Relaxed structures from a DFT study of F2 adsorbed on Si(100)-(2×1), with one Cl on each dimer atom

They can include metastable forms and reference structures, such as a clean host or a free molecule. Learned potentials proposed many of the starting structures, and made any amorphous part.

A slab (Cl8F2H16Si56), relaxed in r2SCAN+rVV10 with the first 32 atoms held:
82
Lattice="10.8715 0 0 0 10.8715 0 0 0 28" pbc="T T F"
H 0.805 0.805 5.004
H 6.24 0.804 5
H 1.913 1.913 5.004
H 7.35 1.914 5
H 3.523 3.523 5.004
H 8.958 3.522 5
H 4.63 4.63 5.004
H 10.068 4.632 5
H 0.804 6.24 5
H 6.241 6.241 5.004
H 7.348 7.348 5.004
H 1.914 7.35 5
H 3.522 8.958 5
H 8.959 8.959 5.004
H 4.632 10.068 5
H 10.066 10.066 5.004
Si 0 0 5.927
Si 5.436 0 5.927
Si 2.718 2.718 5.927
Si 8.154 2.718 5.927
Si 0 5.436 5.927
Si 5.436 5.436 5.927
Si 2.718 8.154 5.927
Si 8.154 8.154 5.927
Si 4.077 1.359 7.286
Si 9.513 1.359 7.286
Si 1.359 4.077 7.286
Si 6.795 4.077 7.286
Si 4.077 6.795 7.286
Si 9.513 6.795 7.286
Si 1.359 9.513 7.286
Si 6.795 9.513 7.286
Si 8.132 0.022 8.643
Si 5.457 2.696 8.642
Si 10.851 2.74 8.643
Si 8.176 5.414 8.643
Si 2.696 5.458 8.643
Si 0.022 8.132 8.643
Si 5.414 8.176 8.642
Si 2.74 10.85 8.643
Si 1.36 1.359 9.923
Si 4.077 4.077 9.922
Si 6.796 6.796 9.921
Si 9.513 9.512 9.922
Si 6.794 1.359 10.077
Si 9.514 4.077 10.077
Si 1.359 6.795 10.078
Si 4.077 9.512 10.078
Si 0.001 -0.001 11.244
Si 2.718 2.719 11.245
Si 5.437 5.436 11.242
Si 8.154 8.154 11.244
Si 5.435 0 11.474
Si 8.154 2.718 11.472
Si 0.001 5.436 11.475
Si 2.718 8.154 11.475
Si 9.577 1.292 12.722
Si 4.01 1.424 12.726
Si 1.424 4.011 12.727
Si 6.731 4.144 12.721
Si 4.144 6.729 12.724
Si 9.447 6.861 12.725
Si 6.861 9.447 12.724
Si 1.295 9.58 12.727
Si 2.213 0.507 13.942
Si 0.498 2.215 13.938
Si 4.941 3.217 13.938
Si 3.227 4.927 13.935
Si 7.651 5.94 13.938
Si 5.94 7.651 13.938
Si 10.369 8.658 13.938
Si 8.658 10.368 13.938
Cl 2.709 0.022 15.879
Cl 5.465 2.715 15.861
Cl 10.85 2.715 15.864
Cl 2.733 5.45 15.871
Cl 8.145 5.447 15.874
Cl 5.441 8.15 15.871
Cl 10.867 8.16 15.872
Cl 8.163 10.86 15.874
F 2.73 3.29 17.597
F 2.699 2.209 18.509

A slab (Cl8F2H16Si56), relaxed in r2SCAN+rVV10 with the first 32 atoms held:
82
Lattice="10.8715 0 0 0 10.8715 0 0 0 28" pbc="T T F"
H 0.805 0.805 5.004
H 6.24 0.804 5
H 1.913 1.913 5.004
H 7.35 1.914 5
H 3.523 3.523 5.004
H 8.958 3.522 5
H 4.63 4.63 5.004
H 10.068 4.632 5
H 0.804 6.24 5
H 6.241 6.241 5.004
H 7.348 7.348 5.004
H 1.914 7.35 5
H 3.522 8.958 5
H 8.959 8.959 5.004
H 4.632 10.068 5
H 10.066 10.066 5.004
Si 0 0 5.927
Si 5.436 0 5.927
Si 2.718 2.718 5.927
Si 8.154 2.718 5.927
Si 0 5.436 5.927
Si 5.436 5.436 5.927
Si 2.718 8.154 5.927
Si 8.154 8.154 5.927
Si 4.077 1.359 7.286
Si 9.513 1.359 7.286
Si 1.359 4.077 7.286
Si 6.795 4.077 7.286
Si 4.077 6.795 7.286
Si 9.513 6.795 7.286
Si 1.359 9.513 7.286
Si 6.795 9.513 7.286
Si 8.132 0.022 8.643
Si 5.458 2.697 8.642
Si 10.85 2.74 8.643
Si 8.176 5.414 8.643
Si 2.696 5.458 8.643
Si 0.022 8.132 8.642
Si 5.414 8.175 8.643
Si 2.74 10.85 8.643
Si 1.358 1.359 9.921
Si 4.077 4.077 9.922
Si 6.795 6.795 9.923
Si 9.513 9.512 9.922
Si 6.795 1.36 10.077
Si 9.513 4.077 10.078
Si 1.359 6.795 10.077
Si 4.077 9.512 10.077
Si 0 0 11.244
Si 2.718 2.718 11.242
Si 5.435 5.436 11.245
Si 8.155 8.153 11.243
Si 5.436 0 11.472
Si 8.154 2.719 11.474
Si 0 5.437 11.475
Si 2.717 8.153 11.475
Si 9.578 1.294 12.724
Si 4.01 1.423 12.721
Si 1.425 4.011 12.724
Si 6.73 4.144 12.726
Si 4.143 6.731 12.727
Si 9.445 6.86 12.727
Si 6.862 9.449 12.721
Si 1.293 9.578 12.725
Si 2.214 0.504 13.938
Si 0.503 2.215 13.938
Si 4.937 3.214 13.938
Si 3.227 4.928 13.935
Si 7.647 5.942 13.942
Si 5.939 7.657 13.937
Si 10.368 8.657 13.938
Si 8.658 10.368 13.938
Cl 2.707 0.009 15.874
Cl 0.004 2.714 15.871
Cl 5.439 2.69 15.862
Cl 2.703 5.423 15.87
Cl 8.133 5.445 15.878
Cl 5.438 8.176 15.863
Cl 10.865 8.159 15.872
Cl 8.165 10.863 15.874
F 4.86 5.428 17.586
F 5.943 5.464 18.496

A slab (Cl8F2H16Si56), relaxed in r2SCAN+rVV10 with the first 32 atoms held:
82
Lattice="10.8715 0 0 0 10.8715 0 0 0 28" pbc="T T F"
H 0.805 0.805 5.004
H 6.24 0.804 5
H 1.913 1.913 5.004
H 7.35 1.914 5
H 3.523 3.523 5.004
H 8.958 3.522 5
H 4.63 4.63 5.004
H 10.068 4.632 5
H 0.804 6.24 5
H 6.241 6.241 5.004
H 7.348 7.348 5.004
H 1.914 7.35 5
H 3.522 8.958 5
H 8.959 8.959 5.004
H 4.632 10.068 5
H 10.066 10.066 5.004
Si 0 0 5.927
Si 5.436 0 5.927
Si 2.718 2.718 5.927
Si 8.154 2.718 5.927
Si 0 5.436 5.927
Si 5.436 5.436 5.927
Si 2.718 8.154 5.927
Si 8.154 8.154 5.927
Si 4.077 1.359 7.286
Si 9.513 1.359 7.286
Si 1.359 4.077 7.286
Si 6.795 4.077 7.286
Si 4.077 6.795 7.286
Si 9.513 6.795 7.286
Si 1.359 9.513 7.286
Si 6.795 9.513 7.286
Si 5.439 2.73 8.626
Si 10.856 2.738 8.641
Si 8.182 5.417 8.641
Si 5.408 8.174 8.64
Si 2.733 10.852 8.642
Si 8.151 10.86 8.626
Si 2.691 5.462 8.662
Si 0.026 8.129 8.664
Si 1.359 1.359 9.932
Si 6.795 6.795 9.914
Si 6.796 1.36 9.965
Si 4.08 4.099 9.962
Si 9.508 9.491 9.964
Si 9.534 4.09 10.069
Si 1.359 6.795 10.123
Si 4.056 9.5 10.069
Si 2.683 2.751 11.264
Si 5.502 5.43 11.282
Si 8.085 8.16 11.285
Si 0.035 10.84 11.266
Si 5.392 0.093 11.351
Si 8.198 2.627 11.354
Si 10.823 5.468 11.532
Si 2.768 8.121 11.532
Si 6.752 3.931 12.611
Si 6.834 9.662 12.613
Si 9.627 1.317 12.703
Si 3.963 1.402 12.698
Si 1.436 4.073 12.778
Si 4.289 6.747 12.808
Si 9.301 6.841 12.807
Si 1.282 9.514 12.777
Si 2.187 0.488 13.937
Si 0.537 2.225 13.941
Si 4.938 3.148 13.904
Si 8.651 10.441 13.905
Si 3.3 4.936 13.966
Si 10.288 8.652 13.965
Si 7.863 5.363 14.054
Si 5.728 8.224 14.052
F 6.499 5.675 14.879
F 7.103 7.912 14.858
Cl 9.103 4.732 15.528
Cl 4.504 8.825 15.552
Cl 8.09 0.062 15.821
Cl 5.505 2.652 15.818
Cl 2.571 0.29 15.948
Cl 2.82 5.368 15.921
Cl 10.76 8.219 15.921
Cl 0.17 2.415 15.956
